Relaxed structures from a DFT study of these cases:
- an N vacancy with added S near the interface of SiO2 on Si3N4
- an N vacancy near the interface of SiO2 on Si3N4

They can include metastable forms and reference structures, such as a clean host or a free molecule. Learned potentials proposed many of the starting structures, and made any amorphous part.

A periodic cell (H11N80O75SSi97, net moment 1 μB), relaxed in r2SCAN:
264
Lattice="11.3 0 0 0 11.3 0 0.0291 0.0511 25.4063" pbc="T T T"
O 6.318 10.137 0.125
Si 6.889 8.618 0.242
N 1.811 6.464 0.325
Si 3.234 9.727 0.294
O 10.519 10.589 0.311
O 8.987 5.927 0.381
N 10.739 7.859 0.418
Si 9.651 2.251 0.675
O 5 5.922 0.796
N 4.202 8.363 0.809
O 11.11 2.941 0.907
N 1.689 9.267 0.85
Si 1.176 2.007 1.048
Si 6.133 4.801 1.091
N 3.795 11.147 1.068
N 8.327 3.103 1.278
Si 3.494 3.825 1.316
Si 5.528 10.915 1.268
Si 10.025 6.621 1.411
N 6.286 1.044 1.598
O 2.577 2.533 1.666
N 5.102 3.513 1.722
N 9.28 0.869 1.816
N 6.646 7.965 1.827
Si 1.542 6.13 1.948
Si 10.636 11.126 1.876
N 11.219 5.505 1.985
Si 7.794 1.599 2.062
N 0.69 0.881 2.209
N 2.731 4.961 2.32
N 7.123 5.283 2.432
Si 5.048 8.419 2.37
Si 1.322 9.191 2.554
Si 5.538 2.156 2.716
Si 8.056 3.895 2.793
N 10.999 9.766 2.838
N 5.224 10.06 2.786
N 9.169 7.111 2.9
H 10.286 9.051 2.945
Si 3.773 11.022 2.869
Si 7.414 6.926 2.953
N 1.496 7.542 3.054
N 7.096 2.547 3.4
Si 10.999 4.616 3.442
H 3.644 6.887 3.467
N 2.398 10.185 3.487
N 4.325 1.265 3.617
N 0.898 3.427 3.728
N 9.511 3.848 3.721
N 4.423 7.489 3.684
Si 0.724 1.697 3.825
Si 2.403 4.244 3.838
H 9.736 1.855 4.089
N 10.483 1.283 4.448
Si 9.679 6.714 4.537
N 11.185 5.995 4.628
N 6.847 7.376 4.581
N 2.441 5.672 4.717
Si 1.365 6.922 4.708
N 1.98 1.143 4.886
N 3.459 3.527 4.975
Si 3.545 1.864 5.092
N 8.463 5.545 5.119
Si 1.912 10.716 5.079
H 7.436 2.444 5.204
Si 5.262 7.209 5.156
Si 9.056 4.005 5.444
N 0.349 10.414 5.657
Si 10.306 0.316 5.789
N 9.287 7.772 5.844
N 8.098 2.69 5.949
Si 3.329 4.987 5.949
Si 7.808 6.837 5.924
N 4.886 5.669 6.02
N 1.871 7.702 6.195
N 3.102 10.139 6.201
H 10.908 4.951 6.346
H 5.598 10.701 6.268
N 8.946 10.676 6.269
N 5.085 8.281 6.548
N 10.221 4.259 6.624
N 4.211 1.533 6.658
Si 3.372 8.527 6.784
Si 9.322 9.079 6.887
Si 4.347 11.119 6.896
N 10.762 0.843 7.329
N 2.295 5.163 7.355
Si 5.817 5.266 7.431
N 7.022 6.554 7.399
Si 0.391 10.638 7.366
Si 7.505 2.475 7.544
N 6.099 3.544 7.624
Si 1.84 6.786 7.719
N 7.72 9.156 7.748
Si 6.348 8.139 7.843
Si 8.026 10.89 7.752
N 6.837 0.85 7.889
N 10.787 9.281 7.923
N 1.663 0.193 8.136
Si 4.704 2.555 8.06
Si 10.288 3.76 8.22
N 0.625 3.135 8.254
N 3.18 7.678 8.309
Si 0.559 1.471 8.453
N 8.959 2.689 8.501
Si 1.982 4.052 8.617
N 4.289 10.793 8.609
N 3.308 3.102 8.873
N 4.924 5.536 8.853
N 0.585 6.946 8.908
Si 5.687 0.364 9.185
N 8.905 11.148 9.211
Si 0.261 8.604 9.272
Si 4.301 7.005 9.432
Si 2.662 10.939 9.397
N 10.22 4.856 9.542
N 5.622 8.138 9.457
Si 9.442 1.456 9.618
H 5.276 4.96 9.61
N 5.16 1.865 9.66
N 1.713 9.528 9.851
N 11.117 1.304 10.018
H 9.408 4.738 10.131
N 1.71 4.845 10.141
Si 0.235 5.74 10.159
N 6.453 10.655 10.303
Si 3.622 2.255 10.386
N 2.61 0.888 10.601
Si 8.038 11.186 10.675
N 10.872 8.707 10.842
Si 5.834 9.152 10.805
N 8.388 1.581 10.96
N 3.856 6.515 11.042
H 8.749 7.083 10.985
Si 2.908 5.022 11.337
Si 1.117 9.284 11.436
Si 0.7 1.089 11.507
N 3.661 3.478 11.693
Si 9.936 7.567 11.704
N 11.12 6.266 11.788
N 4.388 9.23 11.859
O 6.926 8.746 11.973
Si 3.693 7.681 12.296
N 0.843 10.719 12.267
N 8.578 10.79 12.284
N 1.982 8.046 12.384
Si 8.953 1.221 12.513
N 10.573 1.636 12.686
O 2.198 5.451 12.762
Si 1.09 6.637 12.884
O 5.54 4.753 12.966
Si 7.308 9.967 13.006
Si 4.433 10.426 13.104
N 5.969 11.114 13.082
Si 4.429 3.563 13.27
N 9.561 8.214 13.261
H 10.065 9.088 13.391
O 3.12 11.288 13.431
O 7.888 1.752 13.648
O 5.256 2.256 13.718
N 4.661 7.131 13.767
Si 1.569 10.803 13.777
Si 5.999 5.985 13.901
O 7.453 6.751 13.861
Si 6.416 1.208 13.999
Si 11.277 1.906 14.165
O 1.061 3.103 14.253
O 0.681 6.928 14.446
Si 8.401 7.947 14.479
O 3.487 3.817 14.616
O 0.777 0.563 14.672
O 1.581 9.446 14.667
N 7.464 9.42 14.654
O 10.157 2.192 15.289
O 6.182 5.211 15.326
Si 4.361 7.723 15.339
S 4.399 9.848 15.337
Si 2.157 3.303 15.427
Si 1.412 8.017 15.409
O 6.488 0.592 15.526
O 2.868 7.39 15.799
Si 6.48 10.283 15.791
O 9.096 7.788 15.928
O 2.41 1.872 16.219
O 5.504 7.359 16.436
O 1.46 4.341 16.516
Si 6.313 5.96 16.746
O 10.468 5.812 16.835
O 0.737 8.296 16.843
Si 10.201 1.996 16.874
Si 9.286 6.834 17.227
O 0.09 1.016 17.335
O 8.74 1.466 17.271
O 7.799 6.161 17.345
Si 1.693 0.91 17.365
Si 0.142 4.668 17.443
O 6.446 10.023 17.39
O 1.954 10.583 17.469
O 10.477 3.391 17.616
O 5.481 5.078 17.759
Si 1.188 9.27 18.08
O 4.761 2.74 18.366
O 7.343 3.286 18.639
O 9.649 7.567 18.639
O 4.421 0.12 18.744
O 2.314 1.562 18.716
Si 8.011 1.809 18.66
O 11.083 9.747 18.736
Si 5.914 10.799 18.744
Si 5.839 3.884 18.768
O 6.827 0.786 18.929
O 0.532 5.13 18.927
Si 3.873 1.616 19.122
O 2.064 8.378 19.151
Si 9.983 8.881 19.554
O 9.107 1.523 19.798
O 8.572 9.616 19.816
O 6.053 9.852 20.048
O 5.742 4.611 20.197
O 3.839 6.561 20.176
Si 0.732 4.972 20.521
Si 2.503 7.467 20.453
O 3.95 2.112 20.657
O 1.84 3.801 20.696
O 1.329 6.437 20.942
Si 7.413 9.848 20.944
O 10.637 8.755 21.045
Si 4.832 5.62 21.078
Si 9.005 0.999 21.327
O 10.661 4.547 21.331
Si 3.136 3.238 21.488
O 7.711 11.323 21.592
O 10.284 0.073 21.652
O 2.898 8.462 21.681
O 3.974 4.552 21.954
O 5.788 6.554 21.963
O 8.961 2.414 22.115
O 7.332 8.688 22.061
Si 10.877 9.955 22.148
O 1.154 10.262 22.367
Si 10.064 3.55 22.508
O 2.676 2.441 22.79
Si 6.824 7.374 22.89
Si 2.22 9.193 22.948
O 11.308 2.656 22.998
O 8.092 6.432 23.266
O 10.158 9.439 23.492
Si 1.433 2.915 23.676
O 1.47 4.6 23.728
O 9.383 4.325 23.759
O 1.301 8.129 23.766
O 3.696 6.537 23.992
O 3.257 9.807 24.044
N 6.129 7.766 24.4
Si 8.34 5.348 24.46
Si 2.556 5.493 24.563
H 9.547 1.805 24.716
O 1.54 1.854 24.897
O 6.922 4.754 25.024
Si 4.712 7.161 25.135
Si 9.979 9.263 25.085
O 3.372 4.226 25.169
O 8.459 8.88 25.34
Si 1.092 7.983 25.362

A periodic cell (H11N80O75SSi97, charge -1), relaxed in r2SCAN:
264
Lattice="11.3 0 0 0 11.3 0 0.0291 0.0511 25.4063" pbc="T T T"
O 6.292 10.071 0.098
Si 6.878 8.561 0.225
N 1.768 6.415 0.312
Si 3.222 9.651 0.297
O 10.526 10.54 0.293
O 8.969 5.902 0.373
N 10.712 7.819 0.41
Si 9.639 2.199 0.663
O 5.003 5.853 0.756
N 4.189 8.283 0.783
O 11.099 2.892 0.866
N 1.682 9.198 0.871
Si 1.169 1.966 1.025
Si 6.136 4.738 1.076
N 3.782 11.066 1.057
N 8.323 3.053 1.279
Si 3.479 3.801 1.326
Si 5.519 10.849 1.255
Si 10.002 6.586 1.424
N 6.285 0.981 1.558
O 2.558 2.504 1.646
N 5.095 3.451 1.679
N 9.27 0.809 1.784
N 6.643 7.888 1.793
Si 1.514 6.088 1.948
Si 10.637 11.075 1.865
Si 7.783 1.539 2.049
N 11.189 5.465 1.988
N 0.681 0.836 2.176
N 2.716 4.954 2.312
Si 5.04 8.327 2.343
N 7.113 5.229 2.429
Si 1.319 9.109 2.588
Si 5.516 2.088 2.68
Si 8.037 3.835 2.798
N 10.996 9.712 2.83
N 5.223 9.963 2.756
N 9.156 7.08 2.909
Si 3.767 10.91 2.853
Si 7.404 6.879 2.958
H 10.27 9.018 2.974
N 1.508 7.46 3.083
N 7.074 2.478 3.381
H 3.681 6.74 3.415
N 4.333 1.128 3.531
Si 10.976 4.594 3.467
N 2.393 10.107 3.516
N 4.407 7.404 3.645
N 0.878 3.402 3.704
N 9.473 3.833 3.747
Si 0.694 1.675 3.787
Si 2.414 4.214 3.829
H 9.728 1.91 4.082
N 10.44 1.265 4.393
N 11.176 5.973 4.637
Si 9.683 6.724 4.567
N 6.823 7.365 4.56
N 3.613 3.436 4.669
N 1.951 1.111 4.817
Si 1.415 6.809 4.759
Si 3.532 1.802 4.92
N 2.437 5.516 4.862
Si 5.229 7.157 5.138
Si 1.885 10.7 5.095
H 7.369 2.467 5.245
N 8.475 5.566 5.166
Si 9.021 4.005 5.473
N 0.299 10.441 5.657
Si 10.241 0.351 5.769
N 9.255 7.829 5.836
Si 7.783 6.867 5.921
N 8.031 2.714 5.987
N 4.912 5.651 5.971
Si 3.442 4.702 6.079
N 1.859 7.697 6.194
H 10.976 4.837 6.305
N 3.068 10.176 6.267
N 8.861 10.75 6.281
N 4.152 1.545 6.509
N 5.042 8.267 6.517
N 10.247 4.199 6.605
H 5.534 10.664 6.553
Si 3.341 8.535 6.78
Si 9.245 9.146 6.883
Si 4.263 11.213 7.019
N 10.72 0.908 7.287
Si 5.791 5.305 7.418
N 7.005 6.601 7.404
Si 0.333 10.684 7.357
Si 4.339 3.023 7.469
N 2.235 5.185 7.452
Si 7.404 2.535 7.595
N 6.049 3.588 7.673
Si 1.822 6.791 7.739
N 7.652 9.21 7.734
Si 6.297 8.169 7.814
Si 7.891 10.955 7.771
N 10.729 9.337 7.935
N 6.733 0.957 8.028
N 1.598 0.242 8.143
Si 10.28 3.799 8.229
N 0.616 3.172 8.335
N 3.141 7.736 8.331
Si 0.507 1.52 8.415
N 8.912 2.768 8.509
Si 2.022 4.047 8.7
N 4.898 5.588 8.849
N 4.166 11.068 8.762
N 3.359 3.016 8.941
N 0.582 7.013 8.958
N 8.869 11.191 9.17
Si 0.218 8.658 9.272
Si 5.589 0.574 9.428
Si 4.265 7.04 9.432
N 5.579 8.179 9.437
N 10.22 4.901 9.546
Si 2.55 11.073 9.464
Si 9.368 1.5 9.56
H 5.182 4.934 9.567
N 1.659 9.618 9.877
N 11.029 1.291 9.966
H 9.334 4.936 10.028
N 1.69 4.85 10.222
Si 0.24 5.778 10.17
N 6.488 10.639 10.258
N 5.165 1.691 10.537
Si 3.643 2.295 10.524
Si 8.038 11.201 10.649
N 2.308 1.065 10.712
Si 5.852 9.18 10.775
N 10.841 8.744 10.858
N 8.408 1.599 10.962
H 8.734 7.096 11.011
N 3.83 6.559 11.061
Si 0.611 0.929 11.352
Si 2.877 5.076 11.412
Si 1.096 9.28 11.444
Si 9.926 7.589 11.714
N 3.579 3.552 11.808
N 11.115 6.305 11.811
N 4.405 9.277 11.851
O 6.934 8.765 11.971
Si 3.7 7.736 12.298
N 0.816 10.713 12.291
N 8.642 10.799 12.257
N 1.978 8.097 12.405
Si 9.046 1.224 12.461
N 10.736 1.658 12.604
O 2.19 5.53 12.843
Si 1.073 6.695 12.911
O 5.579 4.811 12.954
Si 7.35 9.994 12.978
Si 4.484 10.502 13.05
N 6.032 11.157 13.08
Si 4.486 3.608 13.28
N 9.58 8.244 13.273
H 10.063 9.133 13.372
O 3.137 11.319 13.385
O 8.023 1.747 13.641
O 5.367 2.34 13.759
N 4.68 7.186 13.773
Si 1.609 10.804 13.769
Si 6.016 6.039 13.895
O 7.477 6.791 13.876
Si 6.511 1.26 13.965
Si 0.059 1.922 14.14
O 1.161 3.095 14.206
O 0.671 6.987 14.476
Si 8.422 7.989 14.485
N 7.503 9.463 14.641
O 0.834 0.581 14.66
O 3.563 3.851 14.661
O 1.623 9.481 14.693
O 10.213 2.208 15.232
O 6.191 5.259 15.321
Si 4.388 7.783 15.341
S 4.436 9.912 15.316
Si 2.222 3.324 15.419
Si 1.437 8.052 15.429
O 6.564 0.645 15.503
O 2.898 7.439 15.813
Si 6.517 10.338 15.759
O 9.113 7.827 15.94
O 2.446 1.889 16.217
O 5.52 7.403 16.449
O 1.47 4.351 16.484
Si 6.325 5.998 16.741
Si 10.226 2.01 16.826
O 10.486 5.833 16.818
O 0.752 8.322 16.857
O 8.769 1.48 17.232
Si 9.303 6.854 17.219
O 0.116 1.04 17.3
O 7.816 6.184 17.34
Si 1.72 0.927 17.355
Si 0.156 4.681 17.414
O 6.484 10.057 17.359
O 1.97 10.6 17.481
O 10.479 3.41 17.562
O 5.505 5.1 17.752
Si 1.204 9.288 18.095
O 4.784 2.751 18.341
Si 8.041 1.816 18.629
O 7.371 3.294 18.609
O 9.681 7.567 18.636
O 4.446 0.134 18.715
O 2.336 1.578 18.707
Si 5.865 3.892 18.744
O 11.098 9.765 18.748
Si 5.941 10.812 18.714
O 6.85 0.803 18.904
O 0.544 5.111 18.906
Si 3.899 1.626 19.102
O 2.076 8.385 19.158
Si 9.999 8.881 19.553
O 9.132 1.51 19.767
O 8.582 9.606 19.803
O 6.069 9.857 20.014
O 5.757 4.6 20.181
O 3.838 6.543 20.161
Si 2.506 7.452 20.45
Si 0.741 4.952 20.503
O 3.978 2.111 20.639
O 1.857 3.788 20.67
O 1.327 6.421 20.919
Si 7.419 9.836 20.928
O 10.644 8.737 21.041
Si 4.838 5.604 21.06
Si 9.016 0.986 21.301
O 10.671 4.523 21.306
Si 3.146 3.223 21.475
O 10.289 0.054 21.632
O 7.718 11.315 21.564
O 2.892 8.431 21.687
O 3.986 4.534 21.936
O 5.796 6.543 21.93
O 7.329 8.671 22.038
O 8.965 2.403 22.082
Si 10.875 9.937 22.149
O 1.154 10.238 22.364
Si 10.074 3.53 22.493
O 2.678 2.412 22.762
Si 6.83 7.349 22.873
O 11.313 2.622 22.965
Si 2.205 9.156 22.956
O 8.095 6.401 23.244
O 10.142 9.417 23.478
Si 1.435 2.881 23.659
O 9.396 4.31 23.737
O 1.463 4.565 23.691
O 1.271 8.103 23.765
O 3.671 6.488 23.974
O 3.244 9.758 24.045
Si 8.341 5.32 24.45
N 6.119 7.715 24.372
Si 2.528 5.454 24.562
H 9.515 1.774 24.695
O 1.54 1.813 24.869
O 6.932 4.703 25.002
Si 4.706 7.097 25.108
Si 9.965 9.223 25.075
O 3.332 4.186 25.171
O 8.44 8.848 25.298
Si 1.066 7.941 25.366

A periodic cell (H11N80O75SSi97, charge +1), relaxed in r2SCAN:
264
Lattice="11.3 0 0 0 11.3 0 0.0291 0.0511 25.4063" pbc="T T T"
O 6.297 10.138 0.13
Si 6.873 8.622 0.24
N 1.792 6.462 0.325
Si 3.216 9.725 0.297
O 10.508 10.589 0.308
O 8.975 5.916 0.378
N 10.72 7.86 0.416
Si 9.63 2.249 0.668
O 4.985 5.92 0.791
N 4.183 8.36 0.809
O 11.087 2.937 0.909
N 1.672 9.264 0.854
Si 1.158 2.009 1.044
Si 6.117 4.798 1.081
N 3.772 11.144 1.078
N 8.303 3.097 1.275
Si 3.476 3.825 1.318
Si 5.506 10.912 1.273
Si 10.005 6.62 1.405
N 6.262 1.04 1.607
O 2.554 2.536 1.674
N 5.083 3.511 1.723
N 9.259 0.865 1.811
N 6.627 7.966 1.826
Si 1.522 6.127 1.946
Si 10.617 11.125 1.87
N 11.199 5.505 1.988
Si 7.773 1.594 2.06
N 0.673 0.88 2.207
N 2.714 4.963 2.327
N 7.103 5.281 2.428
Si 5.027 8.415 2.366
Si 1.299 9.188 2.554
Si 5.516 2.155 2.719
Si 8.033 3.892 2.784
N 10.977 9.767 2.841
N 5.202 10.054 2.794
Si 7.391 6.924 2.946
N 9.147 7.11 2.898
H 10.264 9.05 2.932
Si 3.752 11.016 2.874
N 1.471 7.539 3.057
N 7.077 2.545 3.401
Si 10.974 4.616 3.441
H 3.622 6.876 3.451
N 2.376 10.178 3.498
N 4.303 1.262 3.63
N 0.872 3.427 3.733
N 9.485 3.847 3.723
N 4.394 7.483 3.679
Si 0.7 1.697 3.815
Si 2.378 4.242 3.838
H 9.711 1.859 4.058
N 10.452 1.287 4.432
Si 9.651 6.717 4.533
N 11.156 5.995 4.635
N 6.817 7.373 4.58
N 2.409 5.667 4.725
Si 1.335 6.918 4.705
N 1.947 1.141 4.896
N 3.429 3.522 4.985
Si 3.514 1.859 5.095
N 8.436 5.547 5.12
Si 5.231 7.203 5.147
Si 1.878 10.714 5.077
H 7.396 2.457 5.187
Si 9.021 4.006 5.436
N 0.309 10.412 5.655
Si 10.262 0.313 5.759
N 9.254 7.775 5.847
N 8.043 2.704 5.948
Si 7.776 6.835 5.92
Si 3.299 4.982 5.951
N 4.855 5.665 6.025
N 1.841 7.7 6.2
N 3.054 10.143 6.231
H 10.879 4.946 6.324
N 8.897 10.686 6.259
H 5.538 10.675 6.412
N 5.048 8.273 6.548
N 10.188 4.263 6.619
N 4.157 1.534 6.686
Si 3.338 8.522 6.783
Si 9.274 9.087 6.876
Si 4.265 11.13 6.958
N 10.716 0.858 7.299
N 2.269 5.168 7.367
Si 5.777 5.273 7.435
N 6.991 6.552 7.402
Si 0.344 10.646 7.355
Si 7.449 2.492 7.536
N 6.044 3.544 7.653
Si 1.812 6.792 7.722
N 7.676 9.165 7.74
Si 7.961 10.897 7.73
Si 6.312 8.136 7.833
N 6.78 0.871 7.919
N 10.74 9.297 7.931
N 1.617 0.213 8.133
Si 4.654 2.553 8.083
Si 10.238 3.795 8.219
N 0.574 3.162 8.278
N 3.146 7.691 8.322
Si 0.517 1.499 8.39
N 8.91 2.719 8.491
Si 1.943 4.07 8.627
N 4.202 10.842 8.695
N 3.248 3.092 8.888
N 4.887 5.543 8.862
N 0.561 6.952 8.921
Si 5.644 0.381 9.227
N 8.86 11.161 9.179
Si 0.211 8.605 9.268
Si 4.275 7.019 9.436
Si 2.576 10.968 9.419
N 5.598 8.15 9.457
Si 9.392 1.464 9.558
N 10.192 4.866 9.563
H 5.271 4.991 9.621
N 5.079 1.864 9.72
N 1.666 9.551 9.856
N 11.069 1.272 9.957
H 9.352 4.806 10.119
N 1.688 4.847 10.165
Si 0.214 5.745 10.178
N 6.443 10.667 10.314
Si 3.545 2.303 10.418
N 2.393 0.989 10.673
Si 8.037 11.192 10.663
Si 5.845 9.151 10.809
N 10.855 8.69 10.855
N 8.425 1.588 10.959
H 8.734 7.063 11.027
N 3.85 6.521 11.053
Si 0.624 0.872 11.357
Si 2.898 5.041 11.354
Si 1.118 9.218 11.436
N 3.645 3.492 11.721
Si 9.925 7.552 11.733
N 11.115 6.26 11.814
N 4.415 9.229 11.88
O 6.966 8.757 11.958
N 8.648 10.781 12.25
Si 3.713 7.681 12.313
N 0.868 10.668 12.266
N 1.988 8.025 12.381
Si 9.064 1.2 12.468
N 10.761 1.605 12.594
O 2.197 5.443 12.788
O 5.567 4.788 12.936
Si 1.091 6.625 12.906
Si 7.372 9.967 12.997
Si 4.5 10.422 13.128
N 6.036 11.123 13.071
Si 4.492 3.575 13.263
N 9.58 8.212 13.285
H 10.117 9.062 13.43
O 3.159 11.279 13.386
O 8.028 1.716 13.635
O 5.384 2.291 13.655
N 4.673 7.139 13.777
Si 1.634 10.756 13.771
Si 6.02 6 13.903
O 7.468 6.776 13.875
Si 6.52 1.222 13.97
Si 0.073 1.871 14.146
O 1.176 3.041 14.189
O 0.711 6.925 14.469
Si 8.423 7.957 14.507
O 0.836 0.52 14.649
O 3.565 3.792 14.62
O 1.653 9.412 14.656
N 7.51 9.444 14.651
O 10.214 2.157 15.214
O 6.201 5.206 15.315
S 4.446 9.868 15.334
Si 2.225 3.283 15.416
Si 4.398 7.73 15.356
Si 1.452 8.002 15.437
O 6.552 0.622 15.502
O 2.912 7.392 15.834
Si 6.532 10.316 15.788
O 9.117 7.809 15.952
O 2.45 1.853 16.207
O 5.562 7.366 16.424
O 1.485 4.329 16.459
Si 6.353 5.952 16.74
Si 10.223 1.995 16.82
O 10.523 5.839 16.815
O 0.757 8.31 16.845
O 8.76 1.485 17.223
Si 9.323 6.832 17.235
O 0.117 1.029 17.291
O 7.846 6.135 17.323
Si 1.72 0.911 17.368
Si 0.176 4.668 17.407
O 6.474 10.043 17.376
O 10.485 3.408 17.521
O 1.97 10.586 17.473
O 5.507 5.086 17.752
Si 1.202 9.277 18.095
O 4.776 2.755 18.368
Si 8.039 1.819 18.629
O 7.367 3.295 18.618
O 9.68 7.552 18.649
O 4.439 0.136 18.725
O 2.33 1.578 18.711
O 11.091 9.748 18.736
Si 5.933 10.816 18.735
Si 5.862 3.892 18.767
O 6.851 0.8 18.895
O 0.566 5.082 18.899
Si 3.891 1.627 19.124
O 2.081 8.382 19.152
Si 9.996 8.876 19.562
O 9.138 1.516 19.758
O 8.577 9.598 19.809
O 6.064 9.864 20.031
O 5.764 4.621 20.194
O 3.844 6.555 20.174
Si 0.745 4.957 20.504
Si 2.51 7.461 20.454
O 3.965 2.107 20.661
O 1.856 3.794 20.696
O 1.325 6.431 20.911
Si 7.42 9.85 20.936
O 10.65 8.755 21.049
Si 4.842 5.619 21.078
Si 9.02 1.003 21.295
O 10.668 4.543 21.305
Si 3.149 3.234 21.495
O 10.293 0.076 21.633
O 7.723 11.333 21.56
O 2.891 8.452 21.686
O 3.991 4.546 21.952
O 5.787 6.563 21.961
O 8.964 2.421 22.074
O 7.324 8.702 22.061
Si 10.879 9.961 22.149
O 1.155 10.266 22.371
Si 10.062 3.554 22.488
O 2.677 2.44 22.793
Si 6.819 7.385 22.89
O 11.301 2.659 22.989
Si 2.214 9.189 22.951
O 8.087 6.445 23.268
O 10.146 9.449 23.488
Si 1.426 2.917 23.669
O 9.369 4.327 23.735
O 1.462 4.602 23.717
O 1.287 8.129 23.766
O 3.68 6.538 23.99
O 3.248 9.803 24.049
Si 8.329 5.347 24.449
N 6.115 7.771 24.398
Si 2.54 5.494 24.56
H 9.527 1.806 24.707
O 1.525 1.86 24.895
O 6.91 4.753 25.016
Si 4.698 7.161 25.13
Si 9.963 9.266 25.079
O 3.351 4.226 25.173
O 8.443 8.886 25.34
Si 1.074 7.982 25.36
